Relaxed surfaces of Cs2Li2HfO4 (Cmce)

Miller indices refer to the conventional cell with roughly a = 8.8 Å, b = 9.1 Å, c = 17.3 Å. A slab's termination, or an adsorbate's site, needn't be the most stable one. Unless it was free, the lattice is the bulk crystal's, which may come from another functional.

A (001) slab (16 Cs, 8 Hf, 16 Li and 32 O atoms), relaxed in r2SCAN:
72
Lattice="8.9063 0 0 0 9.0797 0 0 0 33.6388" pbc="T T F"
Cs 2.602 2.85 8.797
Cs 1.852 7.39 8.797
O 0.07 1.338 8.863
O 4.383 5.878 8.863
Cs 6.982 3.671 9.106
Cs 6.378 8.211 9.106
Hf 0.027 1.022 10.761
Hf 4.426 5.562 10.761
O 4.437 3.594 10.984
O 0.016 8.134 10.984
O 7.231 1.845 11.316
O 6.128 6.385 11.316
O 1.687 1.861 11.369
O 2.766 6.401 11.369
Li 5.765 2.766 11.963
Li 3.022 2.937 12.003
Li 7.594 7.306 11.963
Li 1.431 7.477 12.003
Li 1.573 1.676 13.239
Li 7.324 1.668 13.198
Li 2.881 6.216 13.239
Li 6.036 6.208 13.198
O 8.888 1.068 13.894
O 5.981 2.736 13.868
O 2.82 2.863 13.907
O 4.471 5.608 13.894
O 7.378 7.276 13.868
O 1.633 7.403 13.907
Cs 8.885 4.193 14.27
Cs 4.475 8.733 14.27
Hf 4.445 3.754 14.552
Hf 0.009 8.294 14.552
O 4.464 3.745 16.474
O 8.895 8.285 16.474
Cs 2.229 1.669 16.823
Cs 6.682 1.669 16.815
Cs 2.224 6.208 16.823
Cs 6.677 6.208 16.815
O 0.011 3.745 17.165
O 4.442 8.285 17.165
Hf 8.898 3.754 19.087
Hf 4.462 8.294 19.087
Cs 4.432 4.193 19.369
Cs 0.021 8.733 19.369
O 4.435 1.068 19.745
O 7.273 2.863 19.731
O 0.018 5.608 19.745
O 6.086 7.403 19.731
O 1.528 2.736 19.771
O 2.925 7.276 19.771
Li 2.87 1.668 20.441
Li 6.026 1.676 20.4
Li 1.583 6.208 20.441
Li 7.334 6.216 20.4
Li 7.475 2.937 21.636
Li 5.884 7.477 21.636
Li 1.312 2.766 21.675
Li 3.141 7.306 21.675
O 2.778 1.845 22.323
O 6.14 1.861 22.27
O 1.675 6.385 22.323
O 7.219 6.401 22.27
O 8.89 3.594 22.655
O 4.469 8.134 22.655
Hf 4.48 1.022 22.878
Hf 8.879 5.562 22.878
Cs 2.529 3.671 24.533
Cs 1.925 8.211 24.533
O 4.523 1.338 24.775
Cs 7.055 2.85 24.841
O 8.836 5.878 24.775
Cs 6.305 7.39 24.841

A (001) slab (8 Cs, 4 Hf, 8 Li and 16 O atoms), relaxed in r2SCAN:
36
Lattice="6.3593 0 0 -0.1226 6.3581 0 0 0 32.3913" pbc="T T F"
Li 0.135 2.145 8.285
Li 4.094 6.182 8.285
O 5.845 0.505 8.548
O 0.246 3.735 9.036
O 2.507 6.04 9.036
Hf 0.638 5.612 9.437
Cs 3.544 2.761 9.491
O 0.463 5.784 11.352
Cs 0.483 2.736 11.936
Cs 3.511 5.823 11.936
O 3.851 2.461 12.331
Hf 3.746 2.563 14.25
Cs 0.22 6.022 14.203
O 2.378 3.905 14.698
O 3.22 0.788 14.93
O 5.511 3.123 14.93
Li 0.904 3.212 15.564
Li 3.043 5.392 15.564
Li 3.194 0.966 16.827
Li 5.333 3.146 16.827
O 0.726 3.235 17.462
O 3.017 5.57 17.462
O 3.858 2.453 17.694
Hf 2.491 3.795 18.141
Cs 6.016 0.336 18.188
O 2.386 3.897 20.06
Cs 2.726 0.536 20.455
Cs 5.754 3.622 20.455
O 5.774 0.574 21.039
Cs 2.693 3.597 22.9
Hf 5.598 0.746 22.954
O 3.729 0.318 23.355
O 5.99 2.623 23.355
O 0.392 5.854 23.843
Li 2.142 0.177 24.107
Li 6.101 4.213 24.107

A (111) slab (16 Cs, 8 Hf, 16 Li and 32 O atoms), relaxed in r2SCAN with the first 22 atoms held:
72
Lattice="6.3593 0 0 0.1226 18.3927 0 0 0 27.7336" pbc="T T F"
Cs 0.549 13.41 11.926
Hf 5.732 1.603 12.13
O 2.508 10.315 12.062
O 3.13 7.17 12.696
Li 6.419 17.042 12.745
Cs 2.692 3.883 12.824
O 5.646 3.378 12.873
Cs 3.605 15.574 12.852
Li 3.178 9.017 13.176
Cs 5.995 6.13 13.523
O 6.248 0.366 13.577
Cs 0.365 10.065 14.21
O 0.111 15.828 14.156
Li 3.181 7.178 14.557
Cs 2.754 0.621 14.882
Cs 3.667 12.311 14.91
O 0.713 12.817 14.86
O 3.23 9.025 15.038
Li 6.422 17.545 14.989
Hf 0.627 14.592 15.604
O 3.851 5.88 15.672
Cs 5.81 2.784 15.807
Cs 0.554 12.078 8.321
Li 3.43 9.444 8.724
O 5.85 17.776 8.698
Cs 3.835 14.65 8.913
Cs 2.647 2.784 8.975
O 0.759 14.735 8.956
O 3.237 11.188 9.076
Li 5.803 0.929 9.544
Cs 5.768 5.446 9.719
O 3.937 8.011 9.663
Hf 0.64 16.532 9.676
Li 4.4 17.577 10.216
O 2.416 5.315 10.266
O 2.455 17.114 10.304
Li 5.457 8.698 10.457
O 0.772 7.932 10.643
O 0.768 1.595 10.741
Hf 2.568 7.161 10.809
Li 2.312 0.464 10.926
O 4.175 1.138 10.974
Hf 3.827 11.271 10.953
Li 1.003 9.775 11.141
O 5.633 10.478 11.118
O 5.752 16.431 11.179
O 3.896 13.093 11.546
O 2.463 3.102 16.188
O 0.726 5.717 16.615
Li 5.356 6.42 16.592
O 0.73 18.156 16.555
Hf 2.532 4.924 16.78
O 2.184 15.056 16.76
Li 4.047 15.731 16.808
Hf 3.791 9.033 16.925
O 5.591 14.6 16.992
O 5.587 8.263 17.09
Li 0.902 7.496 17.277
O 4.027 17.473 17.429
O 3.943 10.88 17.468
Li 2.081 17.011 17.518
Cs 0.591 10.749 18.014
O 2.422 8.183 18.07
Hf 5.842 18.055 18.058
Li 0.556 15.265 18.19
O 3.122 5.007 18.658
Cs 2.524 1.544 18.82
O 5.6 1.46 18.778
Cs 3.713 13.41 18.758
Li 2.929 6.75 19.01
O 0.632 16.812 19.036
Cs 5.805 4.117 19.413

A (021) slab (24 Cs, 12 Hf, 24 Li and 48 O atoms), relaxed in r2SCAN:
108
Lattice="8.9063 0 0 -4.4532 17.8459 0 0 0 28.6774" pbc="T T F"
O 0 1.887 8.204
Cs -2.243 15.488 8.253
Cs 2.243 15.488 8.253
Li 3.112 10.765 8.375
Li 5.794 10.765 8.375
O 4.453 9.602 8.522
Cs 4.453 4.2 8.936
O -2.795 12.443 8.929
O 2.795 12.443 8.929
Li 1.59 1.362 9.082
Li 7.317 1.362 9.082
O 0 5.444 9.203
Hf 0 3.502 9.372
Cs 0 8.096 9.575
Hf 4.453 12.963 9.848
O 2.787 0.244 10.014
O 6.119 0.244 10.014
O 4.453 14.897 10.026
Cs 0 12.448 10.106
O 0 15.428 10.072
O 4.453 6.685 10.152
Hf 4.453 8.611 10.238
O 1.564 2.968 10.382
O 7.343 2.968 10.382
Hf 0 17.262 10.69
Li 2.914 1.939 10.933
Li 5.992 1.939 10.933
O 2.83 9.146 11.21
O 6.076 9.146 11.21
Cs 4.453 17.416 11.361
O 4.453 2.642 11.551
O 4.453 12.087 11.596
Cs 2.175 5.704 11.678
Cs 6.731 5.704 11.678
Li 2.95 10.979 11.706
Li 5.956 10.979 11.706
Li -1.477 9.362 12.464
Li 1.477 9.362 12.464
Cs -2.224 14.398 12.652
Cs 2.224 14.398 12.652
O 0 17.293 12.655
O 0 8.324 12.847
O -1.612 11.197 13
O 1.612 11.197 13
Cs 0 2.939 13.183
Li 2.955 0.129 13.529
Li 5.952 0.129 13.529
Hf 4.453 2.785 13.497
O 4.453 4.648 13.988
Hf 0 11.571 14.067
O 2.853 1.91 14.242
O 6.053 1.91 14.242
Cs 4.453 7.506 14.175
O 0 5.539 14.263
O 0 13.462 14.414
O -2.853 17.091 14.436
O 2.853 17.091 14.436
Cs 4.453 11.495 14.502
Hf 0 7.43 14.61
O 4.453 14.353 14.69
Li 1.498 1.026 15.149
Li 7.408 1.026 15.149
Hf 4.453 16.216 15.181
Cs 0 16.062 15.494
O -1.612 7.803 15.678
O 1.612 7.803 15.678
O 0 10.677 15.831
O 0 1.707 16.022
Cs 2.224 4.603 16.025
Cs 6.682 4.603 16.025
Li -1.477 9.639 16.213
Li 1.477 9.639 16.213
Li 2.95 8.022 16.971
Li 5.956 8.022 16.971
Cs -2.175 13.297 16.999
Cs 2.175 13.297 16.999
O 4.453 6.914 17.081
O 4.453 16.359 17.127
Cs 4.453 1.585 17.317
O 2.83 9.854 17.468
O 6.076 9.854 17.468
Li -2.914 17.062 17.744
Li 2.914 17.062 17.744
Hf 0 1.738 17.987
O -1.564 16.032 18.295
O 1.564 16.032 18.295
Hf 4.453 10.39 18.44
O 4.453 12.316 18.525
O 0 3.573 18.606
Cs 0 6.553 18.571
O 1.666 0.911 18.663
O 7.24 0.911 18.663
O 4.453 4.103 18.652
Hf 4.453 6.038 18.83
Cs 0 10.905 19.102
Hf 0 15.499 19.305
O 0 13.557 19.474
Li -1.59 17.639 19.595
Li 1.59 17.639 19.595
O 2.795 6.558 19.748
O 6.111 6.558 19.748
Cs 4.453 14.8 19.741
O 4.453 9.399 20.155
Li 3.112 8.236 20.302
Li 5.794 8.236 20.302
Cs 2.243 3.513 20.424
Cs 6.663 3.513 20.424
O 0 17.114 20.474

A (112) slab (24 Cs, 12 Hf, 24 Li and 48 O atoms), relaxed in r2SCAN with the first 44 atoms held:
108
Lattice="6.3593 0 0 0.2452 21.4376 0 0 0 31.165" pbc="T T F"
Li 3.423 15.565 12.616
Cs 0.794 20.133 12.638
O 5.749 2.172 12.738
Li 4.268 3.257 12.669
O 0.856 5.371 13.309
Li 2.337 4.286 13.377
Cs 6.056 8.847 13.408
Li 3.426 13.415 13.431
O 4.079 4.759 13.832
O 2.65 9.084 13.858
Cs 0.61 16.284 13.901
Cs 3.605 0.516 14.129
O 4.096 11.858 14.139
Li 0.06 1.957 14.435
O 3.475 15.055 14.406
Hf 5.855 4.964 14.666
Hf 2.737 10.682 14.93
O 0.961 11.539 14.879
Li 5.578 12.114 15.196
Cs 3.912 18.248 15.197
O 0.958 18.747 15.291
O 0.111 0.398 15.453
O 6.371 3.374 15.712
O 5.769 6.462 15.874
Cs 2.815 6.961 15.968
Li 1.149 13.095 15.969
Hf 3.991 14.527 16.235
O 5.766 13.67 16.286
Hf 0.872 20.245 16.499
Li 0.063 1.815 16.73
O 3.252 10.154 16.759
Cs 2.876 3.255 17.036
O 2.631 13.351 17.026
Cs 6.117 8.925 17.264
O 4.077 16.125 17.307
O 2.648 20.45 17.333
Li 3.301 11.794 17.734
Cs 0.671 16.362 17.757
Li 4.39 20.923 17.788
O 5.872 19.838 17.856
O 0.733 1.6 18.428
Li 2.214 0.514 18.496
Cs 5.933 5.076 18.527
Li 3.304 9.644 18.549
Li 2.434 8.12 8.145
Cs 6.064 13.042 8.178
Li 3.647 17.276 8.464
O 0.912 7.341 8.587
O 4.075 8.206 8.733
O 2.595 12.879 8.857
Cs 0.802 19.897 8.872
Cs 4.002 5.121 8.958
O 4.158 15.672 9.001
O 3.456 18.868 9.299
Hf 5.832 8.321 9.557
Li 0.55 5.874 9.682
Hf 2.812 14.483 9.86
Li 5.708 16.038 9.927
O 1.013 15.268 9.99
Cs 3.861 0.697 10.221
O 0.835 0.978 10.227
O 0.213 4.185 10.35
O 6.24 10.023 10.4
Cs 3.004 10.721 10.591
O 5.703 6.926 10.912
Li 1.265 16.89 10.909
O 5.915 17.659 11.007
Hf 4.083 18.383 11.104
Hf 0.749 2.547 11.342
O 3.441 13.935 11.648
Li 6.184 5.411 11.789
Cs 2.808 7.109 11.938
O 2.787 17.166 11.949
Cs 6.259 12.568 12.018
O 2.517 2.772 12.194
O 4.16 19.995 12.157
O 3.964 1 18.971
O 2.567 5.214 19.008
Cs 0.469 12.642 19.147
O 3.94 8.043 19.216
Cs 3.919 18.1 19.227
Li 0.543 19.798 19.376
O 3.286 11.274 19.517
Hf 5.733 1.224 19.823
Hf 2.645 6.826 20.061
O 0.812 7.55 20.158
Li 5.462 8.32 20.256
O 1.024 18.283 20.253
Cs 3.723 14.488 20.574
O 0.488 15.186 20.765
O 6.514 21.024 20.815
O 5.647 2.793 20.938
Cs 2.621 3.075 20.944
Li 1.019 9.171 21.238
O 5.715 9.941 21.175
Hf 3.915 10.726 21.305
Li 6.177 19.335 21.483
Hf 0.895 16.888 21.608
O 3.271 6.341 21.866
O 2.569 9.537 22.164
Cs 2.725 20.088 22.207
Cs 5.925 5.312 22.293
O 4.132 12.33 22.308
O 2.652 17.003 22.432
O 5.815 17.868 22.578
Li 3.08 7.933 22.701
Cs 0.663 12.167 22.987
Li 4.293 17.089 23.02
